Relaxed structures from a DFT study of the aqueous cleavage of the Zr-O bond of Zr(OH)3-OZr(OH)3 (a cluster model of ZrO2) by H2SO4; 3 further explicit waters, its parts already together

They can include metastable forms and fragments. Learned potentials proposed many of the starting structures.

The reactants' complex (14 H, 14 O, 1 S and 2 Zr atoms, singlet), relaxed in B3LYP-D4 in a continuum of water:
31
pbc="F F F"
O 0.206 -3.901 -0.005
Zr -0.076 -1.982 -0.284
O -1.997 -1.677 0.78
O -1.142 -1.954 -1.95
O 0.092 0.185 -0.386
Zr 1.488 1.556 0.378
O -0.319 2.84 0.24
O 1.585 0.811 2.226
O 2.431 3.286 0.362
O -3.656 -0.054 -0.333
S -3.202 1.141 -1.11
O -2.788 2.211 -0.15
O -2.006 0.759 -1.927
O -4.288 1.617 -1.974
O 2.891 0.521 -0.68
O 0.709 -1.648 1.837
O 1.979 -1.83 -1.07
H 0.715 -4.643 0.343
H -1.965 -1.483 1.73
H -1.609 -1.127 -2.191
H -1.285 2.575 0.072
H 2.181 1.07 2.945
H 2.393 4.167 -0.034
H 1.285 -2.33 2.214
H -0.261 3.807 0.254
H -0.646 0.503 -0.979
H 3.783 0.828 -0.897
H 2.618 -2.541 -0.911
H 1.077 -0.758 2.112
H -2.653 -1.019 0.355
H 2.458 -0.931 -0.967

The products' complex (14 H, 14 O, 1 S and 2 Zr atoms, singlet), relaxed in B3LYP-D4 in a continuum of water:
31
pbc="F F F"
O 1.979 -2.956 1.888
Zr 0.779 -1.549 1.163
O -1.262 -0.767 0.595
O 0.337 -0.568 2.84
O 2.246 -0.252 0.581
Zr -0.346 1.622 -1.717
O 1.287 1.989 -0.278
O -0.473 3.015 -3.097
O -1.782 0.206 -1.846
O -1.751 1.434 2.044
S -1.408 2.726 1.406
O -1.422 2.487 -0.115
O -2.39 3.759 1.704
O -0.031 3.134 1.753
O 0.99 0.276 -2.47
O 0.779 -1.936 -1.072
O -0.629 -3.373 1.078
H 1.815 -3.865 2.177
H -1.516 -0.59 -0.35
H -0.264 0.197 2.872
H 1.72 1.133 0.064
H -0.296 2.947 -4.047
H -1.829 -0.398 -2.603
H 0.055 -2.464 -1.442
H 0.989 2.489 0.528
H 2.908 -0.539 -0.066
H 1.931 0.496 -2.552
H -1.468 -3.304 0.595
H 0.875 -1.116 -1.658
H -1.543 0.034 1.11
H -0.282 -4.266 0.918

An intermediate (14 H, 14 O, 1 S and 2 Zr atoms, singlet), relaxed in B3LYP-D4 in a continuum of water:
31
pbc="F F F"
O -0.871 -2.586 -1.051
Zr -1.869 -0.792 -1.009
O -2.455 1.303 -0.316
O -1.769 -0.283 -2.942
O 0.077 0.128 -0.655
Zr 1.673 -0.251 0.74
O 2.806 0.818 -1.031
O 3.492 -0.634 1.36
O 0.557 -0.98 2.24
O 1.368 1.762 1.306
S 0.718 3 0.653
O -0.731 2.93 0.925
O 1.329 4.182 1.246
O 0.985 2.885 -0.8
O 1.594 -2.147 -0.418
O -3.785 -1.261 -0.956
O -1.884 -1.142 1.283
H -1.238 -3.382 -0.639
H -1.804 1.895 0.155
H -0.981 -0.031 -3.443
H 3.743 1.011 -0.864
H 4.426 -0.71 1.126
H 0.646 -2.423 -0.691
H -4.613 -1.269 -0.46
H 2.368 1.688 -1.187
H 0.148 0.988 -1.109
H 2.045 -2.93 -0.066
H 0.809 -1.548 2.982
H -0.991 -1.104 1.739
H -3.323 1.445 0.093
H -2.474 -0.561 1.787

An intermediate (14 H, 14 O, 1 S and 2 Zr atoms, singlet), relaxed in B3LYP-D4 in a continuum of water:
31
pbc="F F F"
O 0.469 0.136 -2.702
Zr -1.044 0.845 -1.642
O -0.244 3.009 -1.593
O -2.101 1.527 0.227
O 0.585 0.699 0.115
Zr 0.34 -0.908 2.037
O -1.601 -0.23 2.031
O -0.334 -2.202 0.333
O 1.131 0.6 3.048
O 2.227 -1.476 1.15
S 2.83 -1.693 -0.238
O 4.225 -2.079 -0.088
O 2.694 -0.388 -0.952
O 2.018 -2.728 -0.909
O 0.272 -2.303 3.431
O -1.969 -0.918 -1.256
O -2.265 1.581 -3.005
H 1.323 -0.176 -2.347
H 0.439 3.305 -0.968
H -1.901 2.416 0.559
H -1.947 0.872 1
H 0.399 -2.552 -0.232
H 1.617 1.41 2.847
H -1.009 -1.785 -0.288
H -2.332 -0.867 2.018
H 0.724 1.555 0.556
H -0.07 -3.208 3.388
H -2.208 2.331 -3.613
H -2.876 -0.963 -0.92
H -0.864 3.75 -1.693
H 1.472 0.439 -0.293

A reactant or product on its own (4 H, 7 O, 1 S and 1 Zr atoms, singlet), relaxed in B3LYP-D4 in a continuum of water:
13
pbc="F F F"
O -1.052 1.651 -2.495
S -0.291 1.854 -1.272
O 0.773 2.838 -1.391
O -1.161 2.1 -0.098
O 0.415 0.476 -0.957
Zr 0.464 -1.068 0.321
O 2.157 -1.335 1.224
O -0.215 -2.694 -0.492
O -1.026 0.016 1.445
H -1.239 0.888 0.973
H 2.887 -0.736 1.444
H 0.145 -3.595 -0.444
H -1.857 -0.395 1.742
